Relaxed structures: Pm-3m LaPd3(110) on Im-3m Fe(110)

1 cell of LaPd3(110) on 4 of Fe(110), with [001] along [1-10]; the film is strained by −3.5% and −3.5% in the plane and +4.4% along its normal. The learned potential PET-MAD placed the film on the substrate, for up to three pairs of terminations. DFT then relaxed up to 6 Å on each side of the interface, with the rest of the substrate held and the rest of the film rigid, and the same atoms of each slab alone.

The interface (24 Fe, 4 La and 12 Pd atoms), relaxed in r2SCAN+rVV10:
40
Lattice="-3.2966 2.3311 0 -3.2966 -4.6621 0 0 0 35.84" pbc="T T F"
Fe -2.473 -3.497 6.504
Fe -3.297 -1.166 6.504
Fe -0.824 -1.166 6.504
Fe -1.648 1.165 6.504
Fe -4.121 -2.331 8.523
Fe -1.648 -2.331 8.523
Fe -2.473 0 8.523
Fe 0 0 8.523
Fe -2.473 -3.497 10.541
Fe -3.297 -1.166 10.541
Fe -0.824 -1.166 10.541
Fe -1.648 1.166 10.541
Fe -4.121 -2.331 12.558
Fe -1.649 -2.332 12.562
Fe -2.473 0 12.558
Fe 0 0 12.562
Fe -4.94 -3.489 14.568
Fe -2.474 -3.497 14.585
Fe -3.304 -1.175 14.568
Fe -0.825 -1.166 14.584
Fe -2.475 -0.001 16.494
Fe -4.123 -2.332 16.587
Fe -1.65 -2.332 16.682
Fe -0.002 -0.001 16.681
Pd -3.241 -1.087 18.625
Pd -1.707 1.082 18.625
La -2.475 -3.5 20.014
Pd -0.826 -1.169 20.04
Pd -4.943 -3.495 21.579
Pd -3.304 -1.176 21.579
Pd -2.475 -3.501 23.119
La -0.827 -1.17 23.114
Pd -1.655 1.156 24.649
Pd -3.296 -1.165 24.65
La -2.475 -3.501 26.149
Pd -4.123 1.159 26.258
Pd -3.275 -1.137 27.792
Pd -1.671 1.13 27.785
Pd -2.475 -3.501 29.07
La -4.118 1.166 29.323

The strained slab of Pm-3m LaPd3(110) alone (4 La and 12 Pd atoms), relaxed in r2SCAN+rVV10:
16
Lattice="-3.2966 2.3311 0 -3.2966 -4.6621 0 0 0 24" pbc="T T F"
Pd -3.253 -1.106 6.7
Pd -1.693 1.102 6.7
La -5.77 -1.168 7.931
Pd -4.122 1.163 8.086
Pd -4.94 -3.491 9.582
Pd -3.304 -1.177 9.583
Pd -2.474 -3.499 11.092
La -0.826 -1.168 11.085
Pd -3.295 -1.164 12.618
Pd -1.654 1.157 12.617
La -2.474 -3.5 14.117
Pd -4.123 1.16 14.225
Pd -3.274 -1.137 15.76
Pd -1.67 1.131 15.753
Pd -2.474 -3.5 17.037
La -4.118 1.167 17.29

The interface (24 Fe, 4 La and 12 Pd atoms), relaxed in r2SCAN+rVV10:
40
Lattice="-3.2966 2.3311 0 -3.2966 -4.6621 0 0 0 38.4" pbc="T T F"
Fe -2.473 -3.497 7.351
Fe -3.297 -1.166 7.351
Fe -0.824 -1.166 7.351
Fe -1.648 1.165 7.351
Fe -4.121 -2.331 9.369
Fe -1.648 -2.331 9.369
Fe -2.473 0 9.369
Fe 0 0 9.369
Fe -2.473 -3.497 11.388
Fe -3.297 -1.166 11.388
Fe -0.824 -1.166 11.388
Fe -1.648 1.166 11.388
Fe -4.121 -2.332 13.408
Fe -1.652 -2.337 13.41
Fe -2.48 -0.01 13.408
Fe -0.004 -0.005 13.406
Fe -2.474 -3.499 15.428
Fe -0.842 -1.191 15.424
Fe -1.659 1.15 15.4
Fe -3.304 -1.176 15.451
Fe -0.012 -0.016 17.332
Fe -4.175 -2.408 17.442
Fe -2.455 0.024 17.462
Fe -1.662 -2.35 17.559
Pd -3.336 -1.22 19.421
La -0.436 -0.616 20.342
Pd -2.156 -3.049 20.831
Pd -2.939 -0.66 22.14
Pd -4.638 -3.062 22.15
La -2.149 -3.039 23.743
Pd -0.504 -0.712 23.651
Pd -4.628 -3.047 25.242
Pd -2.979 -0.717 25.242
Pd -2.154 -3.046 26.824
La -3.802 1.615 26.754
Pd -4.606 -3.017 28.307
Pd -3.012 -0.764 28.319
Pd -3.838 1.564 29.65
La -2.13 -3.013 30.09
Pd -4.884 -3.412 31.029

The strained slab of Pm-3m LaPd3(110) alone (4 La and 12 Pd atoms), relaxed in r2SCAN+rVV10:
16
Lattice="-3.2966 2.3311 0 -3.2966 -4.6621 0 0 0 25.6" pbc="T T F"
Pd -3.229 -1.066 7.047
La -0.499 -0.693 7.982
Pd -2.213 -3.125 8.395
Pd -4.681 -3.118 9.709
Pd -2.99 -0.727 9.731
Pd -0.531 -0.746 11.216
La -2.178 -3.077 11.302
Pd -4.654 -3.081 12.798
Pd -3.006 -0.75 12.798
La -0.532 -0.75 14.309
Pd -2.18 -3.079 14.38
Pd -4.632 -3.051 15.863
Pd -3.039 -0.798 15.874
Pd -0.568 -0.801 17.205
La -2.157 -3.047 17.645
Pd -4.911 -3.446 18.585

The interface (24 Fe, 4 La and 12 Pd atoms), relaxed in r2SCAN+rVV10:
40
Lattice="-3.2966 2.3311 0 -3.2966 -4.6621 0 0 0 38.4" pbc="T T F"
Fe -2.473 -3.497 7.565
Fe -3.297 -1.166 7.565
Fe -0.824 -1.166 7.565
Fe -1.648 1.165 7.565
Fe -4.121 -2.331 9.584
Fe -1.648 -2.331 9.584
Fe -2.473 0 9.584
Fe 0 0 9.584
Fe -2.473 -3.497 11.602
Fe -3.297 -1.166 11.602
Fe -0.824 -1.166 11.602
Fe -1.648 1.166 11.602
Fe -4.118 -2.326 13.624
Fe -1.649 -2.331 13.622
Fe -2.476 -0.005 13.623
Fe 0 0 13.616
Fe -2.461 -3.479 15.638
Fe -0.837 -1.182 15.638
Fe -1.649 1.166 15.617
Fe -3.297 -1.165 15.678
Fe -0.001 0 17.5
Fe -4.153 -2.375 17.675
Fe -2.441 0.045 17.676
Fe -1.648 -2.331 17.822
Pd -3.294 -1.168 19.72
La -6.588 -2.33 20.207
Pd -4.154 -2.386 21.954
Pd -2.43 0.051 21.953
Pd -6.588 -2.333 23.407
La -4.94 -0.002 23.378
Pd -4.116 -2.333 24.935
Pd -2.467 -0.002 24.935
Pd -4.94 -0.003 26.448
La -6.588 -2.333 26.5
Pd -4.097 -2.305 27.959
Pd -2.484 -0.025 27.96
Pd -6.585 -2.329 29.459
La -4.938 -0.001 29.671
Pd -4.156 -2.393 30.84
Pd -2.417 0.068 30.836

The strained slab of Pm-3m LaPd3(110) alone (4 La and 12 Pd atoms), relaxed in r2SCAN+rVV10:
16
Lattice="-3.2966 2.3311 0 -3.2966 -4.6621 0 0 0 24" pbc="T T F"
La -3.287 2.325 6.761
Pd -4.937 -0.008 6.953
Pd -4.125 -2.356 8.239
Pd -2.452 0.01 8.236
Pd -3.289 2.323 9.789
La -4.937 -0.008 9.905
Pd -4.119 -2.349 11.375
Pd -2.459 -0.001 11.375
Pd -4.938 -0.01 12.894
La -3.289 2.321 12.946
Pd -4.094 -2.312 14.405
Pd -2.482 -0.033 14.406
Pd -6.582 -2.336 15.905
La -4.936 -0.008 16.116
Pd -4.153 -2.4 17.286
Pd -2.415 0.061 17.282
